Relaxed structures from a DFT study of the reaction O-SiH2(NEt2)* → O-SiH2(NHEt)* + CH2=CH2 (alkene elimination; following O-H* + SiH2(NEt2)2 → O-SiH2(NEt2)* + HNEt2; the grafted Si is bonded to one O of the surface) on α-cristobalite SiO2(101) with 4.9 single silanols per nm²

They can include metastable forms and reference structures, such as a clean host or a free molecule. Learned potentials proposed many of the starting structures, and made any amorphous part.

A slab (C2H23NO64Si33), relaxed in r2SCAN+rVV10 with the first 40 atoms held:
123
Lattice="12.8567 0 0 -2.0524 12.6918 0 0 0 25" pbc="T T F"
H 7.08 2.814 6
H 3.353 5.987 6
H -0.375 9.16 6
H 8.755 12.333 6
H 1.73 0.184 6.474
H 10.859 3.357 6.474
H 7.132 6.53 6.474
H 3.405 9.703 6.474
O 5.86 1.102 7.332
O 2.133 4.275 7.332
O 11.262 7.448 7.332
O 7.535 10.621 7.332
Si 6.589 2.542 7.355
Si 2.862 5.715 7.355
Si -0.866 8.888 7.355
Si 8.264 12.061 7.355
Si 2.254 0.294 7.843
O 9.266 0.518 7.774
Si 11.383 3.467 7.843
O 5.539 3.691 7.774
Si 7.656 6.64 7.843
O 1.812 6.864 7.774
Si 3.929 9.813 7.843
O 10.942 10.037 7.774
O 0 2.816 7.898
O 9.129 5.989 7.898
O 5.402 9.162 7.898
O 1.675 12.335 7.898
Si 5.232 0.017 8.345
O 2.383 1.84 8.29
Si 1.505 3.19 8.345
O 11.512 5.013 8.29
Si 10.634 6.363 8.345
O 7.785 8.186 8.29
Si 6.907 9.536 8.345
O 4.058 11.358 8.29
O 7.806 2.577 8.414
O 4.078 5.75 8.414
O 0.351 8.923 8.414
O 9.48 12.096 8.414
Si 9.108 1.722 8.847
O 10.408 2.678 8.863
Si 5.377 4.891 8.854
O 6.679 5.848 8.864
Si 1.649 8.066 8.853
O 2.955 9.017 8.865
Si 10.776 11.238 8.852
O -0.774 12.189 8.865
O 5.274 0.635 9.834
O 1.538 3.831 9.824
O 10.67 7.01 9.82
O 6.9 10.162 9.835
O 8.938 1.153 10.347
O 10.539 10.672 10.346
O 5.187 4.308 10.35
O 1.444 7.498 10.353
O 0.121 2.13 11.229
O 9.18 5.356 11.203
O 1.759 11.658 11.241
Si 4.605 0.376 11.277
Si 0.882 3.56 11.267
Si 9.988 6.758 11.253
O 5.475 8.526 11.319
Si 6.268 9.941 11.302
O 3.585 1.59 11.592
O -0.155 4.749 11.611
O 8.98 7.968 11.592
O 5.274 11.158 11.669
Si 9.427 1.393 11.871
Si 5.664 4.507 11.886
Si 1.916 7.687 11.89
Si 11.062 10.845 11.869
O -0.325 10.209 12.01
O 10.888 0.764 12.132
O 7.144 3.91 12.123
O 3.387 7.064 12.114
O 9.555 2.962 12.231
Si 8.686 4.316 12.349
O 5.769 6.074 12.262
O 2.035 9.241 12.311
O -1.661 12.404 12.278
O 5.751 0.402 12.422
Si 12.442 1.106 12.374
O 2.043 3.581 12.394
O 11.141 6.74 12.388
Si 4.926 7.443 12.395
O 7.454 9.957 12.4
Si 1.195 10.628 12.368
Si 3.359 2.703 12.746
Si -0.394 5.88 12.747
O 8.357 0.656 12.822
O 4.627 3.706 12.837
O 0.872 6.882 12.833
Si 8.759 9.074 12.756
O 10.04 10.058 12.847
Si 5.068 12.312 12.788
O -0.184 1.805 13.831
O 8.904 5.015 13.808
O 1.346 11.326 13.816
O 5.06 8.052 13.902
H 3.328 1.047 14.25
H 0.72 1.76 14.17
O 3.02 1.958 14.155
H 9.805 4.967 14.157
O -0.733 5.163 14.171
H 5.958 8.201 14.225
O 8.419 8.332 14.164
O 4.956 11.655 14.248
H -0.399 4.268 14.299
H 8.706 7.416 14.258
H 1.985 10.84 14.436
H 3.518 9.311 14.812
H 1.77 7.693 15.438
H 0.586 9.004 15.396
N 3.12 10.049 15.392
Si 4.284 11.304 15.681
C 1.317 8.494 16.026
H 3.545 12.46 16.244
C 2.379 9.459 16.523
H 5.369 10.898 16.606
H 0.789 8.036 16.864
H 1.914 10.276 17.083
H 3.057 8.943 17.213

A slab (C2H23NO64Si33), relaxed in r2SCAN+rVV10 with the first 40 atoms held:
123
Lattice="12.8567 0 0 -2.0524 12.6918 0 0 0 25" pbc="T T F"
H 7.08 2.814 6
H 3.353 5.987 6
H -0.375 9.16 6
H 8.755 12.333 6
H 1.73 0.184 6.474
H 10.859 3.357 6.474
H 7.132 6.53 6.474
H 3.405 9.703 6.474
O 5.86 1.102 7.332
O 2.133 4.275 7.332
O 11.262 7.448 7.332
O 7.535 10.621 7.332
Si 6.589 2.542 7.355
Si 2.862 5.715 7.355
Si -0.866 8.888 7.355
Si 8.264 12.061 7.355
Si 2.254 0.294 7.843
O 9.266 0.518 7.774
Si 11.383 3.467 7.843
O 5.539 3.691 7.774
Si 7.656 6.64 7.843
O 1.812 6.864 7.774
Si 3.929 9.813 7.843
O 10.942 10.037 7.774
O 0 2.816 7.898
O 9.129 5.989 7.898
O 5.402 9.162 7.898
O 1.675 12.335 7.898
Si 5.232 0.017 8.345
O 2.383 1.84 8.29
Si 1.505 3.19 8.345
O 11.512 5.013 8.29
Si 10.634 6.363 8.345
O 7.785 8.186 8.29
Si 6.907 9.536 8.345
O 4.058 11.358 8.29
O 7.806 2.577 8.414
O 4.078 5.75 8.414
O 0.351 8.923 8.414
O 9.48 12.096 8.414
Si 9.108 1.722 8.847
O 10.408 2.678 8.863
Si 5.377 4.891 8.854
O 6.678 5.848 8.864
Si 1.649 8.066 8.854
O 2.955 9.017 8.865
Si 10.776 11.238 8.852
O -0.774 12.189 8.865
O 5.275 0.634 9.834
O 1.538 3.83 9.824
O 10.668 7.01 9.82
O 6.901 10.164 9.834
O 8.938 1.15 10.346
O 10.538 10.671 10.344
O 5.188 4.308 10.35
O 1.443 7.505 10.356
O 0.112 2.139 11.232
O 9.177 5.36 11.208
O 1.756 11.659 11.239
Si 4.604 0.376 11.276
Si 0.88 3.564 11.267
Si 9.987 6.761 11.254
O 5.474 8.526 11.313
Si 6.266 9.942 11.299
O 3.585 1.592 11.589
O -0.15 4.76 11.609
O 8.98 7.973 11.593
O 5.27 11.159 11.662
Si 9.425 1.392 11.87
Si 5.663 4.507 11.887
Si 1.914 7.694 11.894
Si 11.059 10.849 11.867
O -0.328 10.211 12.012
O 10.885 0.764 12.136
O 7.143 3.912 12.129
O 3.386 7.071 12.115
O 9.553 2.962 12.227
O 5.765 6.075 12.262
O 2.034 9.247 12.321
O -1.66 12.409 12.27
O 5.747 0.4 12.423
Si 12.439 1.109 12.374
O 2.041 3.581 12.394
Si 8.685 4.316 12.352
O 11.141 6.746 12.388
Si 4.926 7.446 12.393
O 7.449 9.959 12.399
Si 1.19 10.634 12.37
Si 3.357 2.703 12.745
Si -0.394 5.887 12.747
O 8.353 0.656 12.82
O 4.624 3.706 12.837
O 0.871 6.892 12.84
Si 8.756 9.08 12.756
O 10.035 10.066 12.847
Si 5.066 12.31 12.785
O -0.183 1.802 13.833
O 8.909 5.009 13.813
O 1.336 11.341 13.814
O 5.063 8.059 13.898
H 3.319 1.039 14.239
H 0.724 1.755 14.169
O 3.019 1.953 14.151
H 9.814 4.965 14.154
O -0.74 5.165 14.167
H 5.961 8.204 14.223
O 8.414 8.34 14.164
O 4.957 11.649 14.242
H -0.393 4.276 14.304
H 8.715 7.431 14.27
H 1.994 10.882 14.433
H 3.445 9.308 14.778
N 3.109 10.056 15.383
Si 4.348 11.231 15.685
H 1.341 9.185 16.094
H 3.683 12.37 16.361
H 3.192 7.531 16.485
C 2.311 9.501 16.491
H 5.475 10.742 16.515
C 2.988 8.335 17.194
H 2.105 10.31 17.198
H 3.936 8.639 17.64
H 2.349 7.936 17.984

A slab (C2H23NO64Si33), relaxed in r2SCAN+rVV10 with the first 40 atoms held:
123
Lattice="12.8567 0 0 -2.0524 12.6918 0 0 0 25" pbc="T T F"
H 7.08 2.814 6
H 3.353 5.987 6
H -0.375 9.16 6
H 8.755 12.333 6
H 1.73 0.184 6.474
H 10.859 3.357 6.474
H 7.132 6.53 6.474
H 3.405 9.703 6.474
O 5.86 1.102 7.332
O 2.133 4.275 7.332
O 11.262 7.448 7.332
O 7.535 10.621 7.332
Si 6.589 2.542 7.355
Si 2.862 5.715 7.355
Si -0.866 8.888 7.355
Si 8.264 12.061 7.355
Si 2.254 0.294 7.843
O 9.266 0.518 7.774
Si 11.383 3.467 7.843
O 5.539 3.691 7.774
Si 7.656 6.64 7.843
O 1.812 6.864 7.774
Si 3.929 9.813 7.843
O 10.942 10.037 7.774
O 0 2.816 7.898
O 9.129 5.989 7.898
O 5.402 9.162 7.898
O 1.675 12.335 7.898
Si 5.232 0.017 8.345
O 2.383 1.84 8.29
Si 1.505 3.19 8.345
O 11.512 5.013 8.29
Si 10.634 6.363 8.345
O 7.785 8.186 8.29
Si 6.907 9.536 8.345
O 4.058 11.358 8.29
O 7.806 2.577 8.414
O 4.078 5.75 8.414
O 0.351 8.923 8.414
O 9.48 12.096 8.414
Si 9.108 1.722 8.847
O 10.408 2.678 8.863
Si 5.377 4.891 8.854
O 6.679 5.848 8.864
Si 1.649 8.066 8.854
O 2.955 9.017 8.865
Si 10.776 11.238 8.852
O -0.774 12.189 8.865
O 5.277 0.636 9.834
O 1.537 3.831 9.824
O 10.67 7.01 9.82
O 6.9 10.161 9.836
O 8.938 1.152 10.347
O 10.537 10.672 10.345
O 5.187 4.31 10.351
O 1.444 7.5 10.354
O 0.114 2.134 11.228
O 9.176 5.358 11.202
O 1.756 11.659 11.231
Si 4.604 0.376 11.274
Si 0.88 3.561 11.267
Si 9.986 6.759 11.252
O 5.473 8.525 11.319
Si 6.267 9.939 11.302
O 3.584 1.59 11.588
O -0.154 4.754 11.61
O 8.979 7.97 11.59
O 5.273 11.159 11.665
Si 9.424 1.394 11.872
Si 5.661 4.508 11.889
Si 1.913 7.691 11.892
Si 11.058 10.848 11.868
O -0.328 10.211 12.01
O 10.885 0.766 12.137
O 7.141 3.913 12.128
O 3.383 7.067 12.118
O 9.551 2.963 12.231
Si 8.683 4.318 12.35
O 5.763 6.075 12.267
O 2.032 9.245 12.312
O -1.663 12.407 12.275
O 5.746 0.398 12.422
Si 12.439 1.109 12.374
O 2.04 3.579 12.394
O 11.138 6.741 12.388
Si 4.922 7.445 12.399
O 7.451 9.955 12.401
Si 1.192 10.632 12.362
Si 3.356 2.701 12.745
Si -0.396 5.882 12.747
O 8.351 0.657 12.82
O 4.623 3.704 12.837
O 0.868 6.887 12.835
Si 8.758 9.075 12.756
O 10.036 10.062 12.847
Si 5.065 12.31 12.786
O -0.183 1.808 13.83
O 8.906 5.018 13.808
O 1.344 11.339 13.807
O 5.057 8.057 13.905
O 3.017 1.949 14.15
H 3.319 1.035 14.237
H 0.724 1.763 14.167
H 9.809 4.972 14.153
O -0.736 5.161 14.169
H 5.956 8.206 14.227
O 8.422 8.33 14.163
O 4.956 11.649 14.245
H -0.403 4.265 14.295
H 8.704 7.413 14.254
H 1.987 10.857 14.424
H 3.495 9.302 14.859
H 0.601 9.004 15.304
N 3.102 10.069 15.404
H 1.758 7.692 15.557
Si 4.278 11.315 15.68
C 1.271 8.546 16.034
H 3.544 12.479 16.231
C 2.302 9.546 16.528
H 5.361 10.91 16.607
H 0.67 8.17 16.863
H 1.805 10.395 17.007
H 2.94 9.077 17.287

A slab (C2H23NO64Si33), relaxed in r2SCAN+rVV10 with the first 40 atoms held:
123
Lattice="12.8567 0 0 -2.0524 12.6918 0 0 0 25" pbc="T T F"
H 7.08 2.814 6
H 3.353 5.987 6
H -0.375 9.16 6
H 8.755 12.333 6
H 1.73 0.184 6.474
H 10.859 3.357 6.474
H 7.132 6.53 6.474
H 3.405 9.703 6.474
O 5.86 1.102 7.332
O 2.133 4.275 7.332
O 11.262 7.448 7.332
O 7.535 10.621 7.332
Si 6.589 2.542 7.355
Si 2.862 5.715 7.355
Si -0.866 8.888 7.355
Si 8.264 12.061 7.355
Si 2.254 0.294 7.843
O 9.266 0.518 7.774
Si 11.383 3.467 7.843
O 5.539 3.691 7.774
Si 7.656 6.64 7.843
O 1.812 6.864 7.774
Si 3.929 9.813 7.843
O 10.942 10.037 7.774
O 0 2.816 7.898
O 9.129 5.989 7.898
O 5.402 9.162 7.898
O 1.675 12.335 7.898
Si 5.232 0.017 8.345
O 2.383 1.84 8.29
Si 1.505 3.19 8.345
O 11.512 5.013 8.29
Si 10.634 6.363 8.345
O 7.785 8.186 8.29
Si 6.907 9.536 8.345
O 4.058 11.358 8.29
O 7.806 2.577 8.414
O 4.078 5.75 8.414
O 0.351 8.923 8.414
O 9.48 12.096 8.414
Si 9.108 1.721 8.848
O 10.408 2.679 8.863
Si 5.377 4.891 8.854
O 6.678 5.848 8.864
Si 1.649 8.066 8.853
O 2.955 9.017 8.865
Si 10.776 11.237 8.852
O -0.775 12.189 8.865
O 5.274 0.637 9.833
O 1.535 3.831 9.824
O 10.667 7.011 9.82
O 6.901 10.164 9.834
O 8.939 1.149 10.346
O 10.541 10.669 10.344
O 5.189 4.308 10.35
O 1.447 7.501 10.355
O 0.108 2.142 11.234
O 9.175 5.363 11.21
O 1.751 11.667 11.237
Si 4.602 0.383 11.274
Si 0.877 3.567 11.268
Si 9.984 6.765 11.254
O 5.472 8.532 11.317
Si 6.265 9.947 11.299
O 3.585 1.6 11.587
O -0.153 4.764 11.61
O 8.978 7.977 11.592
O 5.269 11.166 11.657
Si 9.424 1.392 11.871
Si 5.663 4.511 11.887
Si 1.916 7.697 11.892
Si 11.061 10.851 11.867
O -0.327 10.213 12.018
O 10.884 0.764 12.138
O 7.142 3.913 12.131
O 3.386 7.073 12.123
O 9.552 2.963 12.224
O 5.767 6.079 12.257
O 2.036 9.251 12.311
O -1.66 12.411 12.267
O 5.746 0.406 12.421
Si 12.438 1.11 12.376
O 2.038 3.586 12.396
Si 8.685 4.317 12.353
O 11.139 6.751 12.389
Si 4.928 7.449 12.396
O 7.449 9.966 12.398
Si 1.193 10.637 12.368
Si 3.356 2.709 12.744
Si -0.395 5.893 12.747
O 8.351 0.657 12.821
O 4.622 3.713 12.838
O 0.871 6.896 12.836
Si 8.755 9.085 12.754
O 10.036 10.069 12.847
Si 5.063 12.313 12.783
O -0.183 1.798 13.836
O 8.911 5.005 13.816
O 1.349 11.342 13.813
O 5.071 8.058 13.902
H 3.325 1.045 14.24
H 0.725 1.755 14.169
O 3.018 1.957 14.15
H 9.815 4.96 14.156
O -0.739 5.177 14.17
H 5.972 8.202 14.221
O 8.407 8.347 14.163
O 4.948 11.645 14.236
H -0.379 4.295 14.318
H 8.724 7.445 14.28
H 1.985 10.858 14.436
H 3.467 9.282 14.82
H 0.513 9.173 15.444
N 3.108 10.042 15.398
H 1.59 7.773 15.478
Si 4.331 11.241 15.68
C 1.212 8.611 16.067
H 3.658 12.389 16.332
C 2.351 9.495 16.542
H 5.446 10.756 16.527
H 0.663 8.203 16.916
H 1.96 10.34 17.117
H 3.007 8.927 17.213

A slab (C2H23NO64Si33), relaxed in r2SCAN+rVV10 with the first 40 atoms held:
123
Lattice="12.8567 0 0 -2.0524 12.6918 0 0 0 25" pbc="T T F"
H 7.08 2.814 6
H 3.353 5.987 6
H -0.375 9.16 6
H 8.755 12.333 6
H 1.73 0.184 6.474
H 10.859 3.357 6.474
H 7.132 6.53 6.474
H 3.405 9.703 6.474
O 5.86 1.102 7.332
O 2.133 4.275 7.332
O 11.262 7.448 7.332
O 7.535 10.621 7.332
Si 6.589 2.542 7.355
Si 2.862 5.715 7.355
Si -0.866 8.888 7.355
Si 8.264 12.061 7.355
Si 2.254 0.294 7.843
O 9.266 0.518 7.774
Si 11.383 3.467 7.843
O 5.539 3.691 7.774
Si 7.656 6.64 7.843
O 1.812 6.864 7.774
Si 3.929 9.813 7.843
O 10.942 10.037 7.774
O 0 2.816 7.898
O 9.129 5.989 7.898
O 5.402 9.162 7.898
O 1.675 12.335 7.898
Si 5.232 0.017 8.345
O 2.383 1.84 8.29
Si 1.505 3.19 8.345
O 11.512 5.013 8.29
Si 10.634 6.363 8.345
O 7.785 8.186 8.29
Si 6.907 9.536 8.345
O 4.058 11.358 8.29
O 7.806 2.577 8.414
O 4.078 5.75 8.414
O 0.351 8.923 8.414
O 9.48 12.096 8.414
Si 9.108 1.722 8.847
O 10.408 2.678 8.863
Si 5.377 4.891 8.854
O 6.678 5.848 8.864
Si 1.649 8.066 8.854
O 2.955 9.017 8.865
Si 10.776 11.238 8.852
O -0.775 12.189 8.865
O 5.277 0.637 9.833
O 1.536 3.83 9.825
O 10.669 7.011 9.82
O 6.9 10.162 9.835
O 8.939 1.151 10.346
O 10.538 10.671 10.345
O 5.187 4.309 10.351
O 1.445 7.501 10.354
O 0.109 2.138 11.232
O 9.174 5.36 11.204
O 1.751 11.663 11.23
Si 4.602 0.378 11.272
Si 0.878 3.563 11.268
Si 9.984 6.761 11.252
O 5.472 8.528 11.319
Si 6.266 9.942 11.301
O 3.584 1.595 11.583
O -0.152 4.758 11.612
O 8.978 7.973 11.59
O 5.271 11.162 11.661
Si 9.423 1.394 11.872
Si 5.66 4.509 11.888
Si 1.913 7.695 11.892
Si 11.058 10.849 11.868
O -0.329 10.212 12.014
O 10.882 0.766 12.139
O 7.14 3.914 12.129
O 3.383 7.071 12.122
O 9.55 2.964 12.228
O 5.762 6.077 12.264
O 2.033 9.25 12.311
O -1.664 12.409 12.271
O 5.743 0.399 12.422
Si 12.437 1.109 12.376
O 2.039 3.579 12.396
Si 8.683 4.319 12.351
O 11.137 6.744 12.388
Si 4.923 7.448 12.399
O 7.449 9.959 12.4
Si 1.191 10.636 12.363
Si 3.356 2.702 12.744
Si -0.396 5.888 12.747
O 8.348 0.659 12.82
O 4.622 3.707 12.837
O 0.867 6.894 12.836
Si 8.756 9.079 12.755
O 10.035 10.065 12.847
Si 5.063 12.312 12.785
O -0.184 1.802 13.834
O 8.906 5.016 13.81
O 1.347 11.345 13.806
O 5.062 8.059 13.904
O 3.021 1.945 14.147
H 3.317 1.028 14.227
H 0.723 1.757 14.169
H 9.809 4.971 14.154
O -0.737 5.171 14.171
H 5.961 8.209 14.224
O 8.416 8.335 14.163
O 4.955 11.647 14.241
H -0.392 4.282 14.308
H 8.707 7.421 14.26
H 1.986 10.861 14.427
H 3.479 9.299 14.843
H 0.558 9.066 15.348
N 3.099 10.065 15.399
H 1.699 7.726 15.514
Si 4.294 11.292 15.679
C 1.245 8.571 16.038
H 3.584 12.454 16.264
C 2.311 9.535 16.529
H 5.386 10.855 16.582
H 0.668 8.177 16.875
H 1.846 10.383 17.04
H 2.956 9.032 17.261
